Relaxed structures from a DFT study of Cu substituting for Si at the (114)[1-10] symmetric tilt grain boundary in C11b WSi2

They can include metastable forms and reference structures, such as a clean host or a free molecule. Learned potentials proposed many of the starting structures, and made any amorphous part.

A periodic cell (CuSi95W48), relaxed in r2SCAN with the first 24 atoms held:
144
Lattice="6.8128 -5.9878 0 6.8128 5.9878 0 0 0 24.0096" pbc="T T T"
Si 7.663 -3.423 0.211
Si 5.392 2.565 0.211
Si 9.934 2.565 0.211
W 2.41 -1.005 0.593
W 6.952 -1.005 0.593
W 11.494 -1.005 0.593
Si 2.732 1.498 1.086
Si 7.274 1.498 1.086
Si 11.815 1.498 1.086
Si 4.811 -1.777 1.706
Si 9.353 -1.777 1.706
Si 7.082 4.211 1.706
Si 1.899 0.114 22.129
Si 6.441 0.114 22.129
Si 10.982 0.114 22.129
Si 6.487 -2.533 22.416
Si 4.215 3.455 22.416
Si 8.757 3.455 22.416
W 6.388 -5.093 22.952
W 4.117 0.895 22.952
W 8.659 0.895 22.952
Si 4.546 -1.522 23.356
Si 9.088 -1.522 23.356
Si 6.817 4.466 23.356
W 7.194 -5.238 2.112
W 9.465 0.749 2.114
W 4.923 0.75 2.113
Si 7.096 -2.68 2.597
Si 4.826 3.308 2.598
Si 9.368 3.307 2.597
Si 2.605 -0.095 3.078
Si 7.146 -0.096 3.077
Si 11.688 -0.095 3.078
W 4.854 -3.52 3.57
W 9.397 -3.519 3.572
W 7.125 2.468 3.571
Si 4.863 -0.934 4.104
Si 9.405 -0.934 4.106
Si 7.135 5.054 4.103
Si 7.124 -4.371 4.551
Si 4.854 1.618 4.553
Si 9.396 1.616 4.553
W 2.59 -1.801 5.058
W 7.132 -1.803 5.059
W 4.86 4.187 5.063
Si 2.582 0.767 5.57
Si 7.123 0.76 5.566
Si 11.662 0.762 5.57
Si 4.851 -2.652 6.045
Si 9.394 -2.647 6.05
Si 7.124 3.336 6.043
W 0.31 -0.078 6.529
W 4.85 -0.076 6.535
W 9.389 -0.076 6.537
Si 7.118 -3.49 7.06
Si 4.846 2.503 7.066
Si 9.391 2.495 7.063
Si 2.574 -0.918 7.532
Si 7.111 -0.927 7.542
Si 11.655 -0.914 7.549
W 2.576 1.639 8.037
W 7.109 1.631 8.029
W 11.66 1.631 8.032
Si 4.835 -1.759 8.532
Si 9.363 -1.761 8.549
Si 7.106 4.226 8.518
Si 7.126 -5.221 8.978
Si 4.847 0.784 8.978
Si 9.397 0.768 8.995
W 7.068 -2.659 9.472
W 9.36 3.349 9.473
W 4.811 3.361 9.495
Si 2.593 -0.102 10.071
Si 7.108 -0.136 10.081
Si 11.634 -0.119 10.139
Si 4.838 -3.457 10.417
Si 7.113 2.537 10.405
Si 9.35 -3.424 10.473
W 7.21 5.095 10.949
W 4.868 -0.864 10.974
W 9.392 -0.854 10.987
Si 4.568 1.575 11.345
Si 9.094 1.568 11.341
Si 6.806 -4.47 11.365
Cu 8.089 -2.738 12.266
Si 3.729 -2.599 12.275
Si 5.986 3.425 12.255
W 2.296 0.834 12.539
W 6.765 1.017 12.55
W 11.205 0.986 12.616
Si 6.427 -1.437 13.026
Si 1.826 -1.574 13.094
Si 10.876 -1.533 13.069
Si 6.571 -4.187 13.682
Si 4.33 1.763 13.707
Si 8.863 1.766 13.726
W 4.186 -0.776 14.121
W 8.751 -0.736 14.132
W 6.465 5.237 14.113
Si 8.837 -3.321 14.549
Si 4.297 -3.326 14.616
Si 6.567 2.67 14.599
Si 1.956 0.088 15.062
Si 6.506 0.081 15.072
Si 11.044 0.079 15.081
W 6.523 -2.474 15.576
W 4.253 3.493 15.573
W 8.792 3.51 15.591
Si 6.508 -5.056 16.1
Si 4.227 0.918 16.108
Si 8.78 0.926 16.108
Si 8.783 -1.626 16.54
Si 6.512 4.364 16.549
Si 4.243 -1.635 16.566
W 8.768 -4.193 17.055
W 6.496 1.798 17.059
W 11.042 1.792 17.072
Si 1.956 -0.766 17.567
Si 6.504 -0.767 17.564
Si 11.04 -0.771 17.566
Si 6.497 -3.335 18.039
Si 4.225 2.647 18.043
Si 8.768 2.647 18.049
W 4.222 0.074 18.536
W 8.766 0.073 18.538
W 13.305 0.074 18.535
Si 4.218 -2.5 19.066
Si 8.76 -2.498 19.061
Si 6.488 3.491 19.062
Si 1.948 0.917 19.54
Si 6.492 0.915 19.543
Si 11.034 0.915 19.547
W 1.939 -1.634 20.035
W 6.481 -1.636 20.033
W 11.024 -1.637 20.033
Si 6.495 -4.227 20.52
Si 4.223 1.76 20.521
Si 8.766 1.76 20.522
Si 4.19 -0.77 20.982
Si 8.731 -0.77 20.981
Si 6.461 5.218 20.981
W 4.242 -3.35 21.502
W 8.784 -3.349 21.499
W 6.513 2.639 21.5

A periodic cell (CuSi95W48), relaxed in r2SCAN with the first 24 atoms held:
144
Lattice="6.8128 -5.9878 0 6.8128 5.9878 0 0 0 24.0096" pbc="T T T"
Si 7.663 -3.423 0.211
Si 5.392 2.565 0.211
Si 9.934 2.565 0.211
W 2.41 -1.005 0.593
W 6.952 -1.005 0.593
W 11.494 -1.005 0.593
Si 2.732 1.498 1.086
Si 7.274 1.498 1.086
Si 11.815 1.498 1.086
Si 4.811 -1.777 1.706
Si 9.353 -1.777 1.706
Si 7.082 4.211 1.706
Si 1.899 0.114 22.129
Si 6.441 0.114 22.129
Si 10.982 0.114 22.129
Si 6.487 -2.533 22.416
Si 4.215 3.455 22.416
Si 8.757 3.455 22.416
W 6.388 -5.093 22.952
W 4.117 0.895 22.952
W 8.659 0.895 22.952
Si 4.546 -1.522 23.356
Si 9.088 -1.522 23.356
Si 6.817 4.466 23.356
W 7.201 -5.241 2.115
W 4.931 0.747 2.115
W 9.472 0.746 2.115
Si 7.102 -2.685 2.598
Si 4.832 3.303 2.598
Si 9.373 3.303 2.598
Si 2.613 -0.102 3.077
Si 7.155 -0.102 3.078
Si 11.697 -0.101 3.078
W 4.863 -3.526 3.572
W 9.406 -3.527 3.57
W 7.135 2.461 3.571
Si 4.876 -0.943 4.106
Si 9.417 -0.943 4.105
Si 7.147 5.046 4.105
Si 7.136 -4.379 4.553
Si 4.866 1.608 4.553
Si 9.407 1.608 4.553
W 2.604 -1.813 5.061
W 7.145 -1.812 5.062
W 4.875 4.176 5.061
Si 2.597 0.75 5.564
Si 7.138 0.749 5.569
Si 11.68 0.752 5.57
Si 4.868 -2.663 6.049
Si 9.41 -2.663 6.045
Si 7.139 3.324 6.045
W 0.327 -0.092 6.534
W 4.868 -0.092 6.538
W 9.408 -0.091 6.535
Si 7.136 -3.507 7.066
Si 4.867 2.484 7.062
Si 9.409 2.48 7.066
Si 2.592 -0.937 7.538
Si 7.132 -0.94 7.55
Si 11.677 -0.929 7.544
W 2.596 1.613 8.019
W 7.133 1.613 8.031
W 11.679 1.617 8.034
Si 4.855 -1.783 8.539
Si 9.391 -1.782 8.525
Si 7.129 4.213 8.523
Si 7.14 -5.221 9.001
Si 9.418 0.749 8.985
Si 4.871 0.759 8.982
W 7.106 -2.662 9.498
W 4.837 3.338 9.49
W 9.378 3.325 9.492
Si 2.601 -0.135 10.073
Si 7.135 -0.143 10.112
Si 11.678 -0.131 10.121
Si 4.88 -3.482 10.439
Si 9.404 -3.486 10.402
Si 7.128 2.516 10.411
W 7.202 5.073 10.945
W 4.901 -0.887 10.986
W 9.451 -0.917 10.965
Si 9.08 1.511 11.355
Si 4.589 1.559 11.354
Si 6.797 -4.511 11.453
Si 8.232 -2.661 12.255
Si 3.692 -2.611 12.252
Si 5.997 3.391 12.26
W 2.318 0.924 12.493
W 11.207 0.941 12.566
W 6.733 0.973 12.582
Si 10.883 -1.552 13.076
Si 1.816 -1.519 13.084
Si 6.351 -1.547 13.118
Cu 6.622 -4.073 13.646
Si 4.314 1.781 13.722
Si 8.852 1.769 13.722
W 4.159 -0.753 14.113
W 8.709 -0.763 14.104
W 6.412 5.209 14.085
Si 4.368 -3.338 14.583
Si 8.755 -3.342 14.605
Si 6.555 2.683 14.602
Si 1.909 0.109 15.033
Si 6.486 0.095 15.089
Si 11.044 0.104 15.052
W 6.504 -2.41 15.649
W 4.226 3.513 15.571
W 8.782 3.517 15.575
Si 6.487 -4.991 16.011
Si 4.207 0.93 16.11
Si 8.766 0.935 16.106
Si 6.493 4.386 16.535
Si 4.225 -1.619 16.558
Si 8.769 -1.611 16.551
W 8.755 -4.185 17.061
W 6.484 1.815 17.062
W 11.021 1.802 17.061
Si 1.94 -0.752 17.553
Si 6.486 -0.755 17.576
Si 11.032 -0.755 17.557
Si 6.483 -3.332 18.049
Si 4.212 2.659 18.042
Si 8.755 2.662 18.041
W 4.207 0.086 18.543
W 8.758 0.086 18.541
W 13.295 0.087 18.524
Si 4.208 -2.488 19.061
Si 8.748 -2.488 19.06
Si 6.479 3.502 19.056
Si 1.938 0.921 19.544
Si 6.482 0.924 19.545
Si 11.025 0.923 19.541
W 1.932 -1.629 20.033
W 6.474 -1.63 20.044
W 11.017 -1.628 20.033
Si 6.487 -4.223 20.518
Si 4.217 1.766 20.52
Si 8.759 1.766 20.52
Si 4.185 -0.766 20.982
Si 8.728 -0.766 20.98
Si 6.456 5.226 20.972
W 4.237 -3.346 21.504
W 8.779 -3.346 21.504
W 6.509 2.644 21.503

A periodic cell (CuSi95W48), relaxed in r2SCAN with the first 24 atoms held:
144
Lattice="6.8128 -5.9878 0 6.8128 5.9878 0 0 0 24.0096" pbc="T T T"
Si 7.663 -3.423 0.211
Si 5.392 2.565 0.211
Si 9.934 2.565 0.211
W 2.41 -1.005 0.593
W 6.952 -1.005 0.593
W 11.494 -1.005 0.593
Si 2.732 1.498 1.086
Si 7.274 1.498 1.086
Si 11.815 1.498 1.086
Si 4.811 -1.777 1.706
Si 9.353 -1.777 1.706
Si 7.082 4.211 1.706
Si 1.899 0.114 22.129
Si 6.441 0.114 22.129
Si 10.982 0.114 22.129
Si 6.487 -2.533 22.416
Si 4.215 3.455 22.416
Si 8.757 3.455 22.416
W 6.388 -5.093 22.952
W 4.117 0.895 22.952
W 8.659 0.895 22.952
Si 4.546 -1.522 23.356
Si 9.088 -1.522 23.356
Si 6.817 4.466 23.356
W 7.207 -5.236 2.111
W 4.937 0.753 2.111
W 9.478 0.753 2.11
Si 7.107 -2.678 2.596
Si 4.837 3.311 2.598
Si 9.378 3.31 2.598
Si 2.62 -0.094 3.076
Si 7.162 -0.092 3.078
Si 11.705 -0.093 3.078
W 4.871 -3.517 3.567
W 9.415 -3.518 3.565
W 7.143 2.473 3.567
Si 4.886 -0.931 4.103
Si 9.428 -0.93 4.101
Si 7.157 5.061 4.109
Si 7.147 -4.366 4.552
Si 4.877 1.622 4.551
Si 9.418 1.622 4.552
W 2.616 -1.797 5.061
W 7.158 -1.797 5.052
W 4.888 4.191 5.06
Si 2.608 0.765 5.561
Si 7.152 0.768 5.568
Si 11.696 0.768 5.569
Si 4.885 -2.644 6.048
Si 9.426 -2.645 6.04
Si 7.154 3.344 6.05
W 0.344 -0.069 6.538
W 4.879 -0.069 6.532
W 9.427 -0.07 6.525
Si 7.156 -3.487 7.055
Si 4.884 2.505 7.06
Si 9.429 2.497 7.064
Si 2.608 -0.917 7.543
Si 7.151 -0.91 7.54
Si 11.701 -0.902 7.552
W 2.615 1.632 8.015
W 7.157 1.647 8.034
W 11.697 1.641 8.025
Si 4.876 -1.758 8.533
Si 9.417 -1.752 8.511
Si 7.153 4.246 8.53
Si 4.895 0.785 8.979
Si 9.461 0.761 8.98
Si 7.145 -5.162 9.066
W 7.142 -2.584 9.437
W 9.411 3.338 9.509
W 4.845 3.357 9.489
Si 2.608 -0.102 10.083
Si 7.163 -0.115 10.124
Si 11.757 -0.078 10.199
Si 4.96 -3.47 10.422
Si 9.391 -3.483 10.378
Si 7.139 2.561 10.414
W 9.507 -0.92 10.949
W 4.918 -0.86 10.984
W 7.258 5.066 10.96
Si 9.037 1.478 11.332
Si 4.562 1.576 11.335
Cu 6.767 -4.374 11.431
Si 3.634 -2.612 12.158
Si 8.195 -2.649 12.169
Si 5.979 3.429 12.232
W 2.242 0.918 12.54
W 6.649 1.009 12.621
W 11.09 0.959 12.674
Si 1.814 -1.55 13.12
Si 6.358 -1.499 13.084
Si 10.894 -1.535 13.102
Si 6.485 -4.249 13.666
Si 4.294 1.765 13.704
Si 8.806 1.759 13.71
W 4.155 -0.765 14.116
W 8.684 -0.787 14.098
W 6.424 5.215 14.125
Si 4.238 -3.326 14.601
Si 8.78 -3.346 14.573
Si 6.522 2.664 14.617
Si 1.926 0.088 15.068
Si 6.469 0.079 15.085
Si 11.005 0.079 15.093
W 6.486 -2.492 15.564
W 4.209 3.495 15.581
W 8.757 3.503 15.593
Si 6.47 -5.06 16.094
Si 4.199 0.918 16.106
Si 8.742 0.921 16.105
Si 8.747 -1.638 16.542
Si 4.212 -1.637 16.558
Si 6.476 4.359 16.553
W 8.738 -4.199 17.061
W 6.47 1.786 17.071
W 11.008 1.785 17.078
Si 1.931 -0.771 17.567
Si 6.473 -0.778 17.566
Si 11.012 -0.776 17.571
Si 6.47 -3.348 18.044
Si 4.2 2.642 18.046
Si 8.742 2.643 18.052
W 4.201 0.069 18.538
W 8.74 0.066 18.534
W 13.282 0.068 18.536
Si 4.198 -2.502 19.066
Si 8.74 -2.503 19.062
Si 6.469 3.486 19.066
Si 1.931 0.912 19.543
Si 6.473 0.91 19.548
Si 11.014 0.911 19.548
W 1.925 -1.638 20.035
W 6.467 -1.639 20.033
W 11.008 -1.639 20.034
Si 6.482 -4.23 20.521
Si 4.211 1.758 20.522
Si 8.753 1.757 20.523
Si 4.18 -0.773 20.983
Si 8.721 -0.774 20.982
Si 6.45 5.215 20.982
W 4.234 -3.352 21.504
W 8.776 -3.351 21.502
W 6.504 2.636 21.503

A periodic cell (CuSi95W48), relaxed in r2SCAN with the first 24 atoms held:
144
Lattice="6.8128 -5.9878 0 6.8128 5.9878 0 0 0 24.0096" pbc="T T T"
Si 7.663 -3.423 0.211
Si 5.392 2.565 0.211
Si 9.934 2.565 0.211
W 2.41 -1.005 0.593
W 6.952 -1.005 0.593
W 11.494 -1.005 0.593
Si 2.732 1.498 1.086
Si 7.274 1.498 1.086
Si 11.815 1.498 1.086
Si 4.811 -1.777 1.706
Si 9.353 -1.777 1.706
Si 7.082 4.211 1.706
Si 1.899 0.114 22.129
Si 6.441 0.114 22.129
Si 10.982 0.114 22.129
Si 6.487 -2.533 22.416
Si 4.215 3.455 22.416
Si 8.757 3.455 22.416
W 6.388 -5.093 22.952
W 4.117 0.895 22.952
W 8.659 0.895 22.952
Si 4.546 -1.522 23.356
Si 9.088 -1.522 23.356
Si 6.817 4.466 23.356
W 7.21 -5.237 2.107
W 4.94 0.75 2.107
W 9.481 0.751 2.11
Si 7.109 -2.68 2.598
Si 4.839 3.309 2.598
Si 9.381 3.308 2.598
Si 2.623 -0.097 3.077
Si 7.166 -0.097 3.078
Si 11.706 -0.096 3.079
W 4.874 -3.521 3.564
W 9.417 -3.522 3.559
W 7.148 2.467 3.564
Si 4.89 -0.934 4.103
Si 9.433 -0.937 4.106
Si 7.161 5.054 4.103
Si 7.153 -4.37 4.551
Si 4.88 1.618 4.55
Si 9.423 1.614 4.556
W 2.621 -1.804 5.056
W 7.164 -1.803 5.055
W 4.893 4.187 5.054
Si 2.615 0.768 5.563
Si 7.16 0.76 5.566
Si 11.699 0.761 5.57
Si 4.889 -2.651 6.045
Si 7.161 3.337 6.045
Si 9.432 -2.65 6.059
W 0.343 -0.078 6.527
W 4.896 -0.079 6.523
W 9.432 -0.085 6.535
Si 7.164 -3.489 7.061
Si 4.889 2.499 7.056
Si 9.435 2.495 7.062
Si 2.618 -0.916 7.543
Si 7.169 -0.925 7.55
Si 11.691 -0.922 7.552
W 2.628 1.606 7.965
W 7.168 1.63 8.018
W 11.702 1.638 8.026
Si 4.881 -1.749 8.517
Si 7.149 4.232 8.513
Si 9.424 -1.827 8.606
Si 7.22 -5.201 8.984
Si 4.889 0.791 8.977
Si 9.45 0.753 8.976
W 7.081 -2.636 9.491
W 4.92 3.38 9.49
W 9.394 3.356 9.5
Si 7.184 -0.113 10.11
Si 11.722 -0.103 10.108
Si 2.64 -0.049 10.15
Si 4.861 -3.457 10.407
Cu 9.398 -3.509 10.438
Si 7.142 2.522 10.394
W 4.976 -0.891 10.957
W 9.513 -0.832 10.986
W 7.239 5.084 10.965
Si 6.807 -4.473 11.326
Si 4.422 1.533 11.301
Si 9.082 1.546 11.339
Si 8.235 -2.604 12.135
Si 3.709 -2.572 12.222
Si 5.896 3.401 12.155
W 6.636 0.99 12.587
W 11.21 0.993 12.613
W 2.041 0.956 12.693
Si 1.807 -1.534 13.098
Si 6.378 -1.528 13.086
Si 10.89 -1.513 13.111
Si 6.55 -4.213 13.699
Si 4.243 1.753 13.692
Si 8.792 1.766 13.7
W 4.152 -0.769 14.119
W 8.689 -0.758 14.11
W 6.413 5.226 14.107
Si 4.241 -3.324 14.606
Si 8.769 -3.317 14.602
Si 6.498 2.671 14.588
Si 1.924 0.083 15.098
Si 6.458 0.088 15.074
Si 11.006 0.088 15.085
W 6.476 -2.477 15.582
W 4.203 3.507 15.579
W 8.746 3.504 15.577
Si 6.466 -5.058 16.105
Si 4.193 0.93 16.103
Si 8.734 0.927 16.102
Si 6.471 4.361 16.549
Si 4.2 -1.625 16.553
Si 8.743 -1.626 16.553
W 8.735 -4.196 17.081
W 6.463 1.795 17.066
W 11.005 1.794 17.07
Si 1.924 -0.77 17.572
Si 6.467 -0.767 17.567
Si 11.009 -0.769 17.568
Si 6.467 -3.34 18.048
Si 4.196 2.647 18.048
Si 8.737 2.647 18.047
W 4.195 0.072 18.539
W 8.737 0.074 18.537
W 13.278 0.072 18.537
Si 4.195 -2.498 19.065
Si 8.737 -2.498 19.066
Si 6.466 3.49 19.064
Si 1.928 0.915 19.549
Si 6.469 0.916 19.545
Si 11.011 0.915 19.547
W 1.922 -1.636 20.035
W 6.464 -1.635 20.035
W 11.006 -1.636 20.035
Si 6.479 -4.228 20.522
Si 4.209 1.76 20.522
Si 8.75 1.76 20.522
Si 4.177 -0.771 20.982
Si 8.72 -0.771 20.982
Si 6.448 5.217 20.982
W 4.232 -3.35 21.503
W 8.774 -3.35 21.504
W 6.503 2.638 21.503

A periodic cell (CuSi95W48), relaxed in r2SCAN with the first 24 atoms held:
144
Lattice="6.8128 -5.9878 0 6.8128 5.9878 0 0 0 24.0096" pbc="T T T"
Si 7.663 -3.423 0.211
Si 5.392 2.565 0.211
Si 9.934 2.565 0.211
W 2.41 -1.005 0.593
W 6.952 -1.005 0.593
W 11.494 -1.005 0.593
Si 2.732 1.498 1.086
Si 7.274 1.498 1.086
Si 11.815 1.498 1.086
Si 4.811 -1.777 1.706
Si 9.353 -1.777 1.706
Si 7.082 4.211 1.706
Si 1.899 0.114 22.129
Si 6.441 0.114 22.129
Si 10.982 0.114 22.129
Si 6.487 -2.533 22.416
Si 4.215 3.455 22.416
Si 8.757 3.455 22.416
W 6.388 -5.093 22.952
W 4.117 0.895 22.952
W 8.659 0.895 22.952
Si 4.546 -1.522 23.356
Si 9.088 -1.522 23.356
Si 6.817 4.466 23.356
W 7.2 -5.239 2.112
W 4.929 0.749 2.113
W 9.471 0.749 2.113
Si 7.101 -2.681 2.597
Si 4.83 3.307 2.597
Si 9.372 3.306 2.596
Si 2.612 -0.098 3.076
Si 7.154 -0.097 3.077
Si 11.695 -0.097 3.077
W 4.862 -3.521 3.571
W 9.404 -3.522 3.569
W 7.133 2.466 3.57
Si 4.873 -0.936 4.104
Si 9.415 -0.936 4.104
Si 7.145 5.051 4.102
Si 7.134 -4.373 4.55
Si 4.864 1.615 4.551
Si 9.406 1.614 4.552
W 2.602 -1.805 5.059
W 7.142 -1.804 5.058
W 4.873 4.184 5.059
Si 2.593 0.76 5.562
Si 7.135 0.759 5.566
Si 11.678 0.76 5.567
Si 4.865 -2.654 6.045
Si 9.408 -2.652 6.043
Si 7.137 3.333 6.044
W 0.323 -0.082 6.53
W 4.865 -0.081 6.535
W 9.408 -0.079 6.534
Si 7.132 -3.491 7.06
Si 4.864 2.495 7.061
Si 9.405 2.492 7.064
Si 2.589 -0.926 7.532
Si 7.13 -0.924 7.541
Si 11.673 -0.92 7.542
W 2.59 1.626 8.013
W 7.132 1.626 8.03
W 11.673 1.629 8.033
Si 4.85 -1.763 8.533
Si 9.391 -1.765 8.528
Si 7.123 4.222 8.523
Si 7.135 -5.217 8.98
Si 4.865 0.779 8.984
Si 9.413 0.766 8.988
W 7.105 -2.645 9.474
W 4.832 3.348 9.486
W 9.378 3.342 9.491
Si 2.589 -0.119 10.056
Si 7.135 -0.129 10.1
Si 11.674 -0.122 10.117
Si 4.876 -3.461 10.421
Si 9.385 -3.459 10.409
Si 7.129 2.534 10.415
W 7.185 5.103 10.949
W 4.895 -0.865 10.979
W 9.447 -0.891 10.98
Si 6.865 -4.421 11.386
Si 9.107 1.543 11.363
Si 4.582 1.58 11.372
Si 3.701 -2.6 12.245
Si 5.992 3.406 12.269
Si 8.344 -2.655 12.377
W 2.304 0.888 12.447
W 6.763 0.983 12.55
W 11.295 0.974 12.572
Si 1.813 -1.53 13.097
Si 6.399 -1.514 13.07
Si 10.886 -1.526 13.111
Si 4.232 1.8 13.749
Si 8.849 1.786 13.729
Si 6.641 -4.203 13.757
W 4.169 -0.765 14.098
W 8.713 -0.69 14.097
W 6.432 5.227 14.117
Cu 8.81 -3.384 14.55
Si 4.287 -3.321 14.606
Si 6.547 2.663 14.605
Si 1.947 0.157 15.034
Si 6.477 0.091 15.076
Si 11.033 0.088 15.091
W 6.456 -2.452 15.589
W 4.293 3.522 15.6
W 8.781 3.516 15.577
Si 6.51 -5.042 16.11
Si 4.193 0.944 16.106
Si 8.76 0.917 16.112
Si 8.775 -1.687 16.47
Si 4.23 -1.619 16.56
Si 6.498 4.374 16.56
W 8.752 -4.215 17.115
W 6.487 1.8 17.066
W 11.025 1.798 17.071
Si 1.946 -0.762 17.561
Si 6.499 -0.765 17.558
Si 11.023 -0.77 17.564
Si 6.487 -3.331 18.047
Si 4.212 2.656 18.046
Si 8.756 2.651 18.044
W 4.216 0.076 18.542
W 8.755 0.071 18.535
W 13.294 0.076 18.545
Si 4.209 -2.494 19.061
Si 8.751 -2.493 19.05
Si 6.48 3.493 19.062
Si 1.942 0.924 19.543
Si 6.484 0.916 19.542
Si 11.025 0.917 19.544
W 1.934 -1.635 20.038
W 6.474 -1.633 20.039
W 11.018 -1.634 20.042
Si 6.489 -4.225 20.521
Si 4.217 1.763 20.52
Si 8.759 1.759 20.517
Si 4.185 -0.769 20.98
Si 8.728 -0.771 20.979
Si 6.457 5.22 20.981
W 4.237 -3.348 21.508
W 8.779 -3.348 21.511
W 6.51 2.639 21.507

A periodic cell (CuSi95W48), relaxed in r2SCAN with the first 24 atoms held:
144
Lattice="6.8128 -5.9878 0 6.8128 5.9878 0 0 0 24.0096" pbc="T T T"
Si 7.663 -3.423 0.211
Si 5.392 2.565 0.211
Si 9.934 2.565 0.211
W 2.41 -1.005 0.593
W 6.952 -1.005 0.593
W 11.494 -1.005 0.593
Si 2.732 1.498 1.086
Si 7.274 1.498 1.086
Si 11.815 1.498 1.086
Si 4.811 -1.777 1.706
Si 9.353 -1.777 1.706
Si 7.082 4.211 1.706
Si 1.899 0.114 22.129
Si 6.441 0.114 22.129
Si 10.982 0.114 22.129
Si 6.487 -2.533 22.416
Si 4.215 3.455 22.416
Si 8.757 3.455 22.416
W 6.388 -5.093 22.952
W 4.117 0.895 22.952
W 8.659 0.895 22.952
Si 4.546 -1.522 23.356
Si 9.088 -1.522 23.356
Si 6.817 4.466 23.356
W 7.195 -5.235 2.11
W 4.925 0.752 2.11
W 9.467 0.752 2.111
Si 7.097 -2.678 2.595
Si 4.826 3.311 2.596
Si 9.368 3.31 2.594
Si 2.606 -0.091 3.075
Si 7.148 -0.093 3.074
Si 11.689 -0.093 3.076
W 4.855 -3.517 3.568
W 9.397 -3.515 3.57
W 7.127 2.471 3.567
Si 4.865 -0.93 4.098
Si 9.407 -0.93 4.102
Si 7.136 5.059 4.1
Si 7.125 -4.366 4.549
Si 4.855 1.623 4.548
Si 9.398 1.621 4.548
W 2.592 -1.796 5.051
W 7.134 -1.797 5.057
W 4.862 4.193 5.058
Si 2.583 0.771 5.564
Si 7.125 0.768 5.558
Si 11.665 0.769 5.565
Si 4.854 -2.643 6.04
Si 9.395 -2.643 6.044
Si 7.125 3.345 6.038
W 0.309 -0.068 6.527
W 4.854 -0.069 6.521
W 9.393 -0.07 6.535
Si 9.392 2.506 7.049
Si 7.118 -3.482 7.061
Si 4.848 2.51 7.061
Si 2.576 -0.906 7.527
Si 7.117 -0.912 7.535
Si 11.657 -0.908 7.544
W 2.573 1.649 8.03
W 7.114 1.639 8.014
W 11.659 1.637 8.028
Si 9.372 -1.752 8.537
Si 4.832 -1.746 8.514
Si 7.108 4.238 8.516
Si 7.127 -5.208 8.978
Si 4.849 0.791 8.968
Si 9.389 0.788 8.982
W 9.36 3.355 9.445
W 7.078 -2.637 9.489
W 4.814 3.366 9.492
Si 2.596 -0.102 10.084
Si 7.101 -0.104 10.081
Si 11.652 -0.112 10.121
Si 4.811 -3.434 10.411
Si 9.367 -3.427 10.439
Si 7.129 2.54 10.391
W 4.87 -0.847 10.923
W 9.403 -0.85 10.995
W 7.2 5.11 10.959
Si 6.801 -4.438 11.355
Si 4.558 1.581 11.362
Si 9.129 1.626 11.355
Si 8.169 -2.568 12.288
Si 6.039 3.388 12.273
Si 3.916 -2.558 12.374
W 6.802 0.989 12.504
W 2.206 0.974 12.568
W 11.243 0.973 12.598
Si 1.87 -1.53 13.05
Cu 6.338 -1.55 13.069
Si 10.934 -1.538 13.07
Si 6.573 -4.16 13.703
Si 4.339 1.721 13.728
Si 8.878 1.779 13.711
W 8.794 -0.742 14.116
W 6.465 5.228 14.111
W 4.137 -0.776 14.156
Si 4.316 -3.327 14.648
Si 8.836 -3.323 14.604
Si 6.57 2.64 14.598
Si 6.498 0.024 15.002
Si 1.948 0.085 15.078
Si 11.054 0.071 15.091
W 6.53 -2.515 15.64
W 4.258 3.493 15.577
W 8.784 3.501 15.577
Si 6.508 -5.066 16.109
Si 4.232 0.907 16.112
Si 8.768 0.915 16.103
Si 6.513 4.353 16.549
Si 4.237 -1.634 16.577
Si 8.789 -1.632 16.553
W 8.772 -4.202 17.075
W 6.497 1.781 17.055
W 11.036 1.785 17.08
Si 1.953 -0.773 17.571
Si 6.503 -0.773 17.559
Si 11.042 -0.777 17.568
Si 4.225 2.64 18.045
Si 8.765 2.641 18.044
Si 6.497 -3.34 18.055
W 4.221 0.067 18.546
W 8.766 0.069 18.542
W 13.304 0.065 18.54
Si 4.217 -2.504 19.071
Si 8.759 -2.502 19.066
Si 6.488 3.481 19.06
Si 1.947 0.911 19.548
Si 6.491 0.909 19.543
Si 11.032 0.909 19.551
W 1.937 -1.639 20.036
W 6.481 -1.64 20.042
W 11.025 -1.64 20.036
Si 6.494 -4.232 20.524
Si 4.224 1.756 20.522
Si 8.764 1.757 20.522
Si 4.189 -0.774 20.985
Si 8.731 -0.772 20.982
Si 6.46 5.214 20.983
W 4.241 -3.352 21.507
W 8.784 -3.352 21.505
W 6.512 2.637 21.502
